Relaxed structures from a DFT study of these cases:
- HfCl4 adsorbed on a full inhibitor layer of acetic acid (bound by AcOH + OH* → C2H3O2* + H2O; 3.4 per nm²) on amorphous WO3 with 4.1 OH per nm² (a model of tungsten's native oxide)
- the reaction O-H* + HfCl4 → O-HfCl3* + HCl at a full inhibitor layer of acetic acid (bound by AcOH + OH* → C2H3O2* + H2O; 3.4 per nm²) on amorphous WO3 with 4.1 OH per nm² (a model of tungsten's native oxide)
- the reaction [C2H3O2]* + HfCl4 → Cl* + [C2H3O2]HfCl3 at a full inhibitor layer of acetic acid (bound by AcOH + OH* → C2H3O2* + H2O; 3.4 per nm²) on amorphous WO3 with 4.1 OH per nm² (a model of tungsten's native oxide)
- HfCl4 adsorbed on a full inhibitor layer of acetic acid (bound by AcOH + OH* → C2H3O2* + H2O; 3.4 per nm²), less one molecule per cell, on amorphous WO3 with 4.1 OH per nm² (a model of tungsten's native oxide)
- the reaction O-H* + HfCl4 → O-HfCl3* + HCl at a full inhibitor layer of acetic acid (bound by AcOH + OH* → C2H3O2* + H2O; 3.4 per nm²), less one molecule per cell, on amorphous WO3 with 4.1 OH per nm² (a model of tungsten's native oxide)
- the reaction [C2H3O2]* + HfCl4 → Cl* + [C2H3O2]HfCl3 at a full inhibitor layer of acetic acid (bound by AcOH + OH* → C2H3O2* + H2O; 3.4 per nm²), less one molecule per cell, on amorphous WO3 with 4.1 OH per nm² (a model of tungsten's native oxide)

They can include metastable forms and reference structures, such as a clean host or a free molecule. Learned potentials proposed many of the starting structures, and made any amorphous part.

A slab (C10H16O80W24), relaxed in r2SCAN+rVV10 with the first 41 atoms held:
130
Lattice="13 0 0 -6.5 11.2583 0 0 0 27.5" pbc="T T F"
O 9.265 6.312 6
O 4.03 7.802 6.834
O 5.083 1.396 6.901
O 6.802 7.093 6.995
W 8.525 6.497 7.505
O 9.619 2.319 7.848
W 5.19 7.299 7.954
O -4.59 11.031 8.09
O 8.461 4.839 8.161
O -3.351 7.589 8.39
W 5.209 1.922 8.495
O -0.436 8.037 8.541
O 4.078 3.421 8.591
O 6.772 2.964 8.651
O 0 2.267 8.779
O 4.562 5.848 8.786
O 1.914 5.646 9.039
W 8.707 3.062 9.056
O 5.324 8.605 9.173
O 6.236 0.538 9.312
O -2.498 9.727 9.434
O 3.776 1.086 9.534
O 7.17 6.813 9.628
W -1.751 8.041 9.59
W 3.143 4.679 9.686
W -3.952 10.958 9.659
O -5.116 9.355 10.006
O -2.032 6.262 10.066
O 8.383 1.628 10.191
O 9.856 3.882 10.182
O 2.038 3.284 10.321
W 0.402 2.379 10.407
O 1.269 0.734 10.642
W 6.707 8.163 10.662
O -0.513 4.042 10.75
W 7.045 0.512 11.014
O 11.819 1.503 11.228
O 2.555 7.682 11.188
O 1.342 10.29 11.179
O 3.686 5.254 11.291
O -0.996 8.367 11.286
O 5.706 9.823 11.32
W -1.937 4.935 11.448
O 5.264 7.303 11.641
O 5.38 0.159 11.743
O -3.486 10.365 11.771
O 9.266 5.771 12.002
O 7.752 7.872 12.207
W 5.116 11.229 12.212
W 3.571 7.036 12.378
O 3.223 1.67 12.525
O 7.228 1.691 12.497
O -1.006 6.109 12.457
O 3.465 10.961 12.684
O 10.599 3.743 12.772
W 3.869 0.158 12.929
O 0.576 2.747 12.864
W -0.717 8.141 13.135
O 1.001 8.639 13.292
W 8.777 6.801 13.381
O 2.302 5.996 13.462
O -2.678 7.684 13.465
O 3.563 8.417 13.601
O -1.339 9.676 13.647
O 6.069 11.232 13.687
O 4.605 5.805 14.013
O 7.25 5.869 14.032
O 5.276 0.951 14.193
W 6.799 1.883 14.334
O 1.396 11.238 14.329
O 8.639 2.834 14.446
O 2.644 3.386 14.429
O 6.119 3.491 14.356
W 2.34 9.744 14.446
O -3.743 10.919 14.491
W 0.718 3.148 14.558
O 9.654 5.426 14.556
W 10.175 3.685 14.697
O 10.908 1.783 14.803
O -0.886 4.024 14.778
O -0.452 7.149 14.861
O 8.25 8.174 14.884
W 2.981 5.135 15.006
W 5.995 5.491 15.339
O 3.887 10.442 15.362
O 0.432 1.684 15.534
W -4.701 9.816 15.588
W 11.717 0.442 15.715
O 1.229 4.726 15.703
O 1.644 9.034 15.824
O 4.39 4.577 16.06
C -0.598 7.265 16.124
H -1.422 9.229 16.085
O 6.623 10.359 16.053
O 7.025 1.614 16.197
O 2.833 6.65 16.183
O 5.897 6.979 16.159
H 0.425 5.627 16.343
O 10.168 3.77 16.576
O 7.002 4.561 16.668
C -1.344 8.365 16.736
O -0.126 6.367 16.887
H -2.339 7.975 16.966
C 6.798 0.634 17.126
O -3.874 9.709 17.063
O 5.742 0.069 17.172
O 11.386 0.86 17.326
H 8.821 0.086 17.435
O -3.169 5.801 17.444
H 4.09 8.5 17.394
C 2.94 6.701 17.54
C 10.284 4.7 17.581
H -0.89 8.655 17.68
C 7.967 0.428 18.025
C 7.059 4.386 18.019
C 3.348 8.045 18.049
H 2.47 8.692 18.057
O 2.718 5.733 18.22
H -0.968 3.895 18.446
H 8.252 1.385 18.464
O 7.893 3.665 18.496
H 5.031 4.835 18.501
H 6.118 6.212 18.555
C -1.984 4.156 18.753
C 6.035 5.149 18.791
H 1.226 10.957 18.793
H 10.531 3.237 19.08
H 3.728 7.941 19.062
H -1.956 4.891 19.551
H 6.188 4.983 19.854

A slab (C10Cl4H16HfO80W24), relaxed in r2SCAN+rVV10 with the first 41 atoms held:
135
Lattice="13 0 0 -6.5 11.2583 0 0 0 30" pbc="T T F"
O 9.265 6.312 6
O 4.03 7.802 6.834
O 5.083 1.396 6.901
O 6.802 7.093 6.995
W 8.525 6.497 7.505
O 9.619 2.319 7.848
W 5.19 7.299 7.954
O -4.59 11.031 8.09
O 8.461 4.839 8.161
O -3.351 7.589 8.39
W 5.209 1.922 8.495
O -0.436 8.037 8.541
O 4.078 3.421 8.591
O 6.772 2.964 8.651
O 0 2.267 8.779
O 4.562 5.848 8.786
O 1.914 5.646 9.039
W 8.707 3.062 9.056
O 5.324 8.605 9.173
O 6.236 0.538 9.312
O -2.498 9.727 9.434
O 3.776 1.086 9.534
O 7.17 6.813 9.628
W -1.751 8.041 9.59
W 3.143 4.679 9.686
W -3.952 10.958 9.659
O -5.116 9.355 10.006
O -2.032 6.262 10.066
O 8.383 1.628 10.191
O 9.856 3.882 10.182
O 2.038 3.284 10.321
W 0.402 2.379 10.408
O 1.269 0.734 10.642
W 6.707 8.163 10.662
O -0.513 4.042 10.75
W 7.045 0.512 11.014
O 11.819 1.503 11.228
O 2.555 7.682 11.188
O 1.342 10.29 11.179
O 3.686 5.254 11.291
O -0.996 8.367 11.286
O 5.703 9.824 11.304
W -1.936 4.933 11.449
O 5.264 7.303 11.64
O 5.382 0.158 11.743
O -3.484 10.366 11.77
O 9.261 5.766 12.012
O 7.75 7.869 12.214
W 5.123 11.225 12.207
W 3.571 7.034 12.374
O 3.221 1.675 12.511
O 7.226 1.704 12.494
O -1.007 6.107 12.452
O 3.473 10.95 12.675
O 0.598 2.734 12.843
O 10.596 3.746 12.776
W 3.868 0.166 12.925
W -0.714 8.147 13.132
O 1.007 8.642 13.272
W 8.781 6.799 13.387
O 2.304 5.997 13.477
O -2.675 7.682 13.464
O 3.569 8.407 13.602
O -1.335 9.679 13.653
O 6.088 11.202 13.675
O 4.607 5.793 13.985
O 7.248 5.881 14.053
O 5.268 0.979 14.178
W 6.803 1.882 14.337
O 1.392 11.234 14.299
O 2.659 3.384 14.443
O 6.156 3.503 14.421
W 2.334 9.74 14.43
O 8.656 2.819 14.474
W 0.733 3.132 14.54
O -3.742 10.936 14.487
O 9.659 5.422 14.578
O 10.931 1.763 14.741
W 10.19 3.676 14.706
O -0.868 4.015 14.757
O -0.425 7.135 14.834
O -4.725 8.182 14.904
W 2.974 5.141 15.02
W 5.953 5.546 15.331
O 3.883 10.433 15.348
O 0.443 1.67 15.515
W -4.697 9.834 15.587
W 11.712 0.429 15.684
O 1.225 4.711 15.692
O 1.635 9.029 15.803
O 6.617 10.349 16.044
O 4.411 4.606 16.068
O 5.845 7.057 16.097
C -0.663 7.203 16.088
H -1.546 9.128 16.111
O 7.032 1.542 16.19
O 2.788 6.608 16.228
H 0.452 5.627 16.322
O 10.247 3.693 16.58
H -2.582 7.741 16.563
C -1.586 8.188 16.65
O -0.129 6.353 16.861
O -0.754 11.104 16.885
C 6.729 0.511 17.046
Cl 7.313 4.592 16.981
O -3.886 9.751 17.073
O 11.372 0.859 17.291
C -2.373 4.529 17.625
C 2.713 6.575 17.609
H 8.716 0.163 17.69
O -2.844 5.624 17.694
H -1.4 8.347 17.707
H 3.584 8.527 17.69
H -0.439 3.772 17.993
H 6.005 8.767 18.007
C 7.738 0.378 18.129
O 2.513 5.543 18.181
C 2.859 7.921 18.23
H 1.894 8.428 18.165
C -1.384 3.893 18.53
H 7.833 1.329 18.656
H 11.276 2.898 18.81
H 0.948 10.85 18.82
Cl 5.019 2.955 18.884
O 5.448 6.348 18.973
C 6.431 8.55 18.986
H 7.42 8.988 19.084
C 6.484 7.082 19.179
H 3.141 7.794 19.271
H -1.228 4.521 19.402
O 7.53 6.49 19.583
H 5.761 8.977 19.737
Hf 6.43 4.609 19.758
Cl 8.485 3.48 20.034
Cl 5.692 4.835 21.935

A slab (C8Cl4H14HfO79W24), relaxed in r2SCAN+rVV10 with the first 41 atoms held:
130
Lattice="13 0 0 -6.5 11.2583 0 0 0 30" pbc="T T F"
O 9.265 6.312 6
O 4.03 7.802 6.834
O 5.083 1.396 6.901
O 6.802 7.093 6.995
W 8.525 6.497 7.505
O 9.619 2.319 7.848
W 5.19 7.299 7.954
O -4.59 11.031 8.09
O 8.461 4.839 8.161
O -3.351 7.589 8.39
W 5.209 1.922 8.495
O -0.436 8.037 8.541
O 4.078 3.421 8.591
O 6.772 2.964 8.651
O 0 2.267 8.779
O 4.562 5.848 8.786
O 1.914 5.646 9.039
W 8.707 3.062 9.056
O 5.324 8.605 9.173
O 6.236 0.538 9.312
O -2.498 9.727 9.434
O 3.776 1.086 9.534
O 7.17 6.813 9.628
W -1.751 8.041 9.59
W 3.143 4.679 9.686
W -3.952 10.958 9.659
O -5.116 9.355 10.006
O -2.032 6.262 10.066
O 8.383 1.628 10.191
O 9.856 3.882 10.182
O 2.038 3.284 10.321
W 0.402 2.379 10.408
O 1.269 0.734 10.642
W 6.707 8.163 10.662
O -0.513 4.042 10.75
W 7.045 0.512 11.014
O 11.819 1.503 11.228
O 2.555 7.682 11.188
O 1.342 10.29 11.179
O 3.686 5.254 11.291
O -0.996 8.367 11.286
O 5.693 9.827 11.288
W -1.935 4.939 11.432
O 5.278 7.31 11.646
O 5.392 0.146 11.746
O -3.484 10.369 11.763
O 9.238 5.761 12.025
O 7.782 7.924 12.208
W 5.115 11.22 12.204
O -1.018 6.097 12.443
W 3.572 7.039 12.384
O 3.252 1.684 12.484
O 7.21 1.712 12.496
O 3.461 10.964 12.672
O 0.629 2.753 12.768
O 10.55 3.73 12.757
W 3.874 0.167 12.91
W -0.718 8.153 13.159
O 0.993 8.697 13.277
W 8.749 6.814 13.373
O 2.317 6.011 13.468
O -2.682 7.663 13.5
O 3.557 8.431 13.595
O -1.37 9.678 13.672
O 6.07 11.17 13.676
O 4.629 5.823 14.022
O 7.207 6.015 14.041
O 5.272 0.958 14.187
O 7.915 0.013 14.343
W 6.803 1.871 14.326
O 2.678 3.43 14.387
O 6.156 3.483 14.382
W 2.346 9.756 14.444
O 8.647 2.796 14.479
W 0.749 3.152 14.468
O -3.758 10.966 14.458
O 9.637 5.392 14.593
O 10.911 1.761 14.748
W 10.189 3.661 14.652
O -0.859 4.016 14.688
O -0.388 7.132 14.799
W 3.078 5.157 14.993
O -4.69 8.314 14.984
O 0.397 1.687 15.39
O 3.911 10.432 15.357
W 6.064 5.5 15.473
W 11.728 0.444 15.691
O 1.265 4.684 15.68
W -4.609 9.939 15.68
O 1.651 9.041 15.815
C -0.781 7.026 16.044
O 4.475 4.583 16.09
H -1.642 8.95 16.128
O 6.706 10.433 16.111
O 6.97 1.551 16.248
H 0.563 5.35 16.151
O 2.83 6.612 16.19
H -2.772 7.581 16.228
O 5.897 6.989 16.266
O 7.34 4.691 16.479
C -1.796 7.957 16.546
O 10.263 3.658 16.573
O -0.312 6.146 16.769
Cl 2.73 1.638 17.145
H 8.13 4.959 17.08
O -3.656 9.877 17.136
O 5.423 0.281 17.202
C 6.543 0.798 17.235
O 11.382 0.904 17.285
C 2.78 6.609 17.578
H -1.776 7.995 17.63
H 3.778 8.506 17.56
C 10.255 4.374 17.697
O 9.361 5.184 17.901
H 8.509 0.521 17.975
H -0.702 3.987 18.158
O 2.527 5.605 18.175
C 3.068 7.949 18.167
H 2.132 8.512 18.202
C 7.501 0.671 18.365
Hf 3.717 0.06 18.704
C -1.666 4.053 18.661
H 7.496 1.615 18.916
H 0.703 11.129 19.037
H 11.129 3.06 19.072
H 3.436 7.811 19.181
H -1.638 4.794 19.455
Cl -1.502 9.489 19.576
Cl -4.743 10.92 19.913
Cl 4.695 1.727 20.023

A slab (C8Cl4H14HfO79W24), relaxed in r2SCAN+rVV10 with the first 41 atoms held:
130
Lattice="13 0 0 -6.5 11.2583 0 0 0 30" pbc="T T F"
O 9.265 6.312 6
O 4.03 7.802 6.834
O 5.083 1.396 6.901
O 6.802 7.093 6.995
W 8.525 6.497 7.505
O 9.619 2.319 7.848
W 5.19 7.299 7.954
O -4.59 11.031 8.09
O 8.461 4.839 8.161
O -3.351 7.589 8.39
W 5.209 1.922 8.495
O -0.436 8.037 8.541
O 4.078 3.421 8.591
O 6.772 2.964 8.651
O 0 2.267 8.779
O 4.562 5.848 8.786
O 1.914 5.646 9.039
W 8.707 3.062 9.056
O 5.324 8.605 9.173
O 6.236 0.538 9.312
O -2.498 9.727 9.434
O 3.776 1.086 9.534
O 7.17 6.813 9.628
W -1.751 8.041 9.59
W 3.143 4.679 9.686
W -3.952 10.958 9.659
O -5.116 9.355 10.006
O -2.032 6.262 10.066
O 8.383 1.628 10.191
O 9.856 3.882 10.182
O 2.038 3.284 10.321
W 0.402 2.379 10.408
O 1.269 0.734 10.642
W 6.707 8.163 10.662
O -0.513 4.042 10.75
W 7.045 0.512 11.014
O 11.819 1.503 11.228
O 2.555 7.682 11.188
O 1.342 10.29 11.179
O 3.686 5.254 11.291
O -0.996 8.367 11.286
O 5.697 9.824 11.312
W -1.935 4.948 11.438
O 5.275 7.309 11.644
O 5.38 0.162 11.747
O -3.489 10.366 11.769
O 9.27 5.752 12.025
O 7.79 7.9 12.187
W 5.112 11.226 12.212
O -1.001 6.1 12.444
W 3.579 7.045 12.381
O 3.222 1.678 12.498
O 7.243 1.674 12.503
O 3.46 10.967 12.687
O 10.596 3.738 12.788
W 3.861 0.168 12.921
O 0.583 2.748 12.86
W -0.728 8.158 13.156
O 0.993 8.685 13.284
W 8.754 6.809 13.378
O 2.309 5.997 13.473
O -2.67 7.659 13.482
O 3.558 8.42 13.598
O -1.363 9.687 13.663
O 6.073 11.212 13.682
O 4.619 5.8 13.985
O 7.203 5.962 13.975
O 5.259 0.98 14.195
W 6.789 1.887 14.33
O 6.15 3.511 14.308
O 8.655 2.802 14.446
O 2.681 3.386 14.392
O 1.387 11.25 14.375
W 2.321 9.746 14.45
O -3.758 10.959 14.48
W 0.723 3.148 14.551
O 9.635 5.399 14.6
W 10.182 3.664 14.661
O 10.93 1.777 14.77
O -0.861 4.03 14.791
O -0.41 7.154 14.826
W 3.096 5.094 14.933
O -4.725 8.202 14.899
W 6.097 5.47 15.425
O 3.889 10.437 15.355
O 0.434 1.681 15.502
W -4.696 9.852 15.592
W 11.707 0.427 15.709
O 1.297 4.722 15.691
O 1.67 8.997 15.825
O 4.493 4.557 16.044
C -0.681 7.129 16.097
O 6.623 10.375 16.068
O 6.981 1.681 16.218
H 0.612 5.452 16.175
O 2.913 6.618 16.204
O 5.9 6.969 16.2
H -1.524 9.074 16.226
H -2.649 7.708 16.378
O 7.349 4.681 16.451
O 10.196 3.65 16.593
C -1.658 8.081 16.649
O -0.145 6.272 16.82
O -0.51 11.038 16.879
H 8.101 4.876 17.15
O -3.855 9.767 17.057
C 6.596 0.774 17.165
O 11.36 0.879 17.308
C 2.948 6.547 17.504
Cl 2.851 2.292 17.662
H -1.59 8.126 17.731
C 10.162 4.276 17.758
H 4.076 8.299 17.803
O 9.223 5.013 18.04
O 2.781 5.463 18.08
H 2.345 8.483 18.052
H -0.779 4.333 18.218
C 3.193 7.817 18.227
C 7.034 1.195 18.528
H 8.127 1.183 18.561
H 6.718 2.222 18.721
C -1.708 3.986 18.674
H -1.618 2.905 18.796
H 6.626 0.527 19.28
Cl 5.44 4.945 19.343
H 3.322 7.628 19.288
Hf 3.36 3.818 19.379
H -1.853 4.479 19.63
Cl 1.511 4.495 20.648
Cl 4.115 2.2 20.893

A slab (C8H14O79W24), relaxed in r2SCAN+rVV10 with the first 41 atoms held:
125
Lattice="13 0 0 -6.5 11.2583 0 0 0 27.5" pbc="T T F"
O 9.265 6.312 6
O 4.03 7.802 6.834
O 5.083 1.396 6.901
O 6.802 7.093 6.995
W 8.525 6.497 7.505
O 9.619 2.319 7.848
W 5.19 7.299 7.954
O -4.59 11.031 8.09
O 8.461 4.839 8.161
O -3.351 7.589 8.39
W 5.209 1.922 8.495
O -0.436 8.037 8.541
O 4.078 3.421 8.591
O 6.772 2.964 8.651
O 0 2.267 8.779
O 4.562 5.848 8.786
O 1.914 5.646 9.039
W 8.707 3.062 9.056
O 5.324 8.605 9.173
O 6.236 0.538 9.312
O -2.498 9.727 9.434
O 3.776 1.086 9.534
O 7.17 6.813 9.628
W -1.751 8.041 9.59
W 3.143 4.679 9.686
W -3.952 10.958 9.659
O -5.116 9.355 10.006
O -2.032 6.262 10.066
O 8.383 1.628 10.191
O 9.856 3.882 10.182
O 2.038 3.284 10.321
W 0.402 2.379 10.407
O 1.269 0.734 10.642
W 6.707 8.163 10.662
O -0.513 4.042 10.75
W 7.045 0.512 11.014
O 11.819 1.503 11.228
O 2.555 7.682 11.188
O 1.342 10.29 11.179
O 3.686 5.254 11.291
O -0.996 8.367 11.286
O 5.7 9.825 11.311
W -1.933 4.949 11.435
O 5.272 7.308 11.642
O 5.382 0.162 11.748
O -3.488 10.377 11.769
O 9.264 5.745 12.023
O 7.783 7.897 12.191
W 5.114 11.227 12.209
O -1.003 6.102 12.445
W 3.575 7.039 12.381
O 3.229 1.685 12.522
O 7.231 1.692 12.497
O 3.461 10.968 12.678
O 10.602 3.736 12.778
W 3.866 0.168 12.928
O 0.596 2.743 12.859
W -0.729 8.153 13.16
O 0.995 8.681 13.272
W 8.749 6.801 13.376
O 2.308 6.004 13.481
O -2.681 7.664 13.468
O 3.566 8.426 13.592
O -1.362 9.686 13.663
O 6.075 11.216 13.68
O 4.618 5.807 14.005
O 7.204 5.951 13.986
O 5.269 0.971 14.199
W 6.801 1.883 14.329
O 1.388 11.251 14.347
O 8.665 2.808 14.423
O 6.15 3.499 14.353
W 2.318 9.741 14.426
O 2.661 3.419 14.46
O -3.758 10.949 14.483
W 0.736 3.147 14.551
W 10.192 3.67 14.649
O 9.644 5.403 14.598
O 10.938 1.779 14.758
O -0.857 4.032 14.784
O -0.427 7.172 14.83
O -4.722 8.191 14.909
W 3.075 5.169 14.996
O 3.88 10.448 15.35
W 6.076 5.477 15.434
O 0.453 1.681 15.512
W -4.707 9.845 15.588
W 11.705 0.428 15.695
O 1.273 4.714 15.745
O 1.657 9.012 15.805
O 4.481 4.586 16.082
C -0.73 7.147 16.105
O 6.607 10.36 16.051
O 7.051 1.651 16.212
H 0.602 5.408 16.188
O 2.878 6.64 16.187
O 5.918 6.983 16.205
H -1.545 9.112 16.184
H -2.691 7.76 16.332
O 7.335 4.682 16.473
O 10.19 3.643 16.584
C -1.703 8.127 16.618
O -0.236 6.286 16.837
O -0.383 11.019 16.971
C 6.908 0.65 17.121
H 8.103 4.936 17.102
O -3.89 9.787 17.07
O 11.368 0.882 17.3
H 4.034 8.492 17.48
C 2.914 6.674 17.563
C 10.213 4.337 17.709
H -1.659 8.185 17.7
H 8.866 0.743 17.931
O 9.319 5.133 17.97
H 2.373 8.653 18.046
H -0.713 4.113 18.087
C 3.264 8.025 18.093
O 2.681 5.694 18.212
C 7.833 0.829 18.281
C -1.658 4.022 18.621
H 7.718 1.834 18.689
H 11.249 2.977 18.926
H 7.632 0.081 19.043
H 3.59 7.924 19.124
H -1.67 4.681 19.484

A slab (C8H14O79W24), relaxed in r2SCAN+rVV10 with the first 41 atoms held:
125
Lattice="13 0 0 -6.5 11.2583 0 0 0 27.5" pbc="T T F"
O 9.265 6.312 6
O 4.03 7.802 6.834
O 5.083 1.396 6.901
O 6.802 7.093 6.995
W 8.525 6.497 7.505
O 9.619 2.319 7.848
W 5.19 7.299 7.954
O -4.59 11.031 8.09
O 8.461 4.839 8.161
O -3.351 7.589 8.39
W 5.209 1.922 8.495
O -0.436 8.037 8.541
O 4.078 3.421 8.591
O 6.772 2.964 8.651
O 0 2.267 8.779
O 4.562 5.848 8.786
O 1.914 5.646 9.039
W 8.707 3.062 9.056
O 5.324 8.605 9.173
O 6.236 0.538 9.312
O -2.498 9.727 9.434
O 3.776 1.086 9.534
O 7.17 6.813 9.628
W -1.751 8.041 9.59
W 3.143 4.679 9.686
W -3.952 10.958 9.659
O -5.116 9.355 10.006
O -2.032 6.262 10.066
O 8.383 1.628 10.191
O 9.856 3.882 10.182
O 2.038 3.284 10.321
W 0.402 2.379 10.407
O 1.269 0.734 10.642
W 6.707 8.163 10.662
O -0.513 4.042 10.75
W 7.045 0.512 11.014
O 11.819 1.503 11.228
O 2.555 7.682 11.188
O 1.342 10.29 11.179
O 3.686 5.254 11.291
O -0.996 8.367 11.286
O 5.7 9.826 11.31
W -1.933 4.949 11.435
O 5.273 7.309 11.644
O 5.383 0.161 11.747
O -3.487 10.377 11.768
O 9.263 5.745 12.024
O 7.784 7.899 12.192
W 5.116 11.227 12.21
O -1.004 6.101 12.445
W 3.574 7.038 12.382
O 3.232 1.687 12.517
O 7.232 1.688 12.5
O 3.463 10.97 12.679
O 10.6 3.736 12.778
W 3.867 0.17 12.925
O 0.592 2.738 12.86
W -0.732 8.156 13.161
O 0.991 8.687 13.271
W 8.748 6.802 13.375
O 2.306 6.004 13.479
O -2.68 7.662 13.47
O 3.563 8.426 13.592
O -1.368 9.688 13.663
O 6.077 11.212 13.682
O 4.616 5.808 14.004
O 7.204 5.953 13.986
O 5.268 0.968 14.2
W 6.799 1.881 14.331
O 6.148 3.498 14.345
O 8.665 2.808 14.422
W 2.317 9.741 14.429
O 1.389 11.253 14.356
O 2.657 3.417 14.457
O -3.764 10.955 14.477
W 0.734 3.144 14.552
W 10.192 3.67 14.65
O 9.643 5.402 14.601
O 10.938 1.776 14.758
O -0.859 4.032 14.783
O -0.426 7.176 14.83
O -4.722 8.196 14.91
W 3.073 5.167 14.994
W 6.076 5.474 15.432
O 3.88 10.444 15.351
O 0.451 1.679 15.515
W -4.707 9.851 15.585
W 11.704 0.426 15.697
O 1.271 4.712 15.742
O 1.656 9.005 15.803
O 4.478 4.581 16.077
C -0.718 7.158 16.108
O 6.606 10.36 16.055
O 7.044 1.666 16.214
H 0.602 5.406 16.184
O 2.875 6.635 16.189
O 5.915 6.978 16.207
H -1.53 9.127 16.177
H -2.672 7.777 16.375
O 7.328 4.675 16.471
O 10.191 3.637 16.586
C -1.676 8.149 16.628
O -0.229 6.291 16.837
O -0.312 11.017 17.019
C 6.947 0.679 17.145
H 8.091 4.895 17.126
O -3.88 9.798 17.062
O 11.362 0.877 17.301
H 4.052 8.466 17.507
C 2.912 6.664 17.566
C 10.183 4.283 17.738
H -1.603 8.224 17.709
H 8.908 0.848 17.938
O 9.266 5.046 18.021
H 2.376 8.655 18.015
C 3.256 8.015 18.099
H -0.751 4.277 18.172
O 2.687 5.679 18.211
C 7.875 0.913 18.293
C -1.685 3.972 18.647
H 7.734 1.924 18.68
H -1.635 2.891 18.788
H 7.703 0.177 19.073
H 3.546 7.919 19.141
H -1.804 4.491 19.593

A slab (C8H14O79W24), relaxed in r2SCAN+rVV10 with the first 41 atoms held:
125
Lattice="13 0 0 -6.5 11.2583 0 0 0 27.5" pbc="T T F"
O 9.265 6.312 6
O 4.03 7.802 6.834
O 5.083 1.396 6.901
O 6.802 7.093 6.995
W 8.525 6.497 7.505
O 9.619 2.319 7.848
W 5.19 7.299 7.954
O -4.59 11.031 8.09
O 8.461 4.839 8.161
O -3.351 7.589 8.39
W 5.209 1.922 8.495
O -0.436 8.037 8.541
O 4.078 3.421 8.591
O 6.772 2.964 8.651
O 0 2.267 8.779
O 4.562 5.848 8.786
O 1.914 5.646 9.039
W 8.707 3.062 9.056
O 5.324 8.605 9.173
O 6.236 0.538 9.312
O -2.498 9.727 9.434
O 3.776 1.086 9.534
O 7.17 6.813 9.628
W -1.751 8.041 9.59
W 3.143 4.679 9.686
W -3.952 10.958 9.659
O -5.116 9.355 10.006
O -2.032 6.262 10.066
O 8.383 1.628 10.191
O 9.856 3.882 10.182
O 2.038 3.284 10.321
W 0.402 2.379 10.407
O 1.269 0.734 10.642
W 6.707 8.163 10.662
O -0.513 4.042 10.75
W 7.045 0.512 11.014
O 11.819 1.503 11.228
O 2.555 7.682 11.188
O 1.342 10.29 11.179
O 3.686 5.254 11.291
O -0.996 8.367 11.286
O 5.699 9.825 11.311
W -1.933 4.95 11.435
O 5.273 7.308 11.643
O 5.382 0.164 11.747
O -3.487 10.377 11.769
O 9.264 5.745 12.024
O 7.784 7.899 12.191
W 5.114 11.227 12.21
O -1.003 6.102 12.445
W 3.575 7.039 12.381
O 3.227 1.686 12.522
O 7.235 1.688 12.499
O 3.461 10.97 12.68
O 10.602 3.737 12.78
W 3.866 0.17 12.927
O 0.594 2.744 12.863
W -0.729 8.154 13.16
O 0.995 8.684 13.273
W 8.75 6.803 13.376
O 2.308 6.003 13.48
O -2.68 7.664 13.468
O 3.565 8.425 13.592
O -1.363 9.687 13.662
O 6.075 11.217 13.681
O 4.618 5.807 14.003
O 7.204 5.952 13.984
O 5.269 0.97 14.198
W 6.8 1.883 14.33
O 6.149 3.5 14.347
O 8.666 2.809 14.426
W 2.318 9.741 14.429
O 1.389 11.252 14.356
O 2.66 3.417 14.462
O -3.758 10.949 14.483
W 0.736 3.147 14.555
O 9.644 5.404 14.6
W 10.193 3.671 14.652
O 10.938 1.778 14.763
O -0.858 4.033 14.788
O -0.427 7.174 14.83
O -4.719 8.19 14.912
W 3.076 5.167 14.995
W 6.077 5.476 15.431
O 3.883 10.445 15.351
O 0.452 1.68 15.516
W -4.704 9.845 15.589
W 11.707 0.426 15.697
O 1.273 4.715 15.744
O 1.66 9.006 15.806
O 6.609 10.358 16.05
O 4.481 4.583 16.079
C -0.718 7.158 16.107
O 7.04 1.66 16.212
H 0.605 5.411 16.187
O 2.882 6.639 16.186
O 5.917 6.982 16.203
H -1.555 9.118 16.152
H -2.675 7.758 16.406
O 7.334 4.681 16.47
O 10.192 3.644 16.588
C -1.678 8.148 16.627
O -0.227 6.294 16.838
O -0.355 11.02 16.995
C 6.924 0.663 17.131
H 8.1 4.923 17.11
O -3.886 9.789 17.07
O 11.37 0.875 17.303
H 4.075 8.471 17.474
C 2.922 6.676 17.562
C 10.195 4.314 17.727
H -1.583 8.248 17.704
H 8.89 0.804 17.916
O 9.293 5.101 17.992
H 2.415 8.668 18.03
C 3.293 8.023 18.086
H -0.739 4.26 18.164
O 2.679 5.7 18.214
C 7.859 0.865 18.278
C -1.682 3.995 18.645
H 7.724 1.869 18.686
H -1.664 2.917 18.813
H 7.687 0.115 19.044
H 3.611 7.923 19.12
H -1.787 4.54 19.578
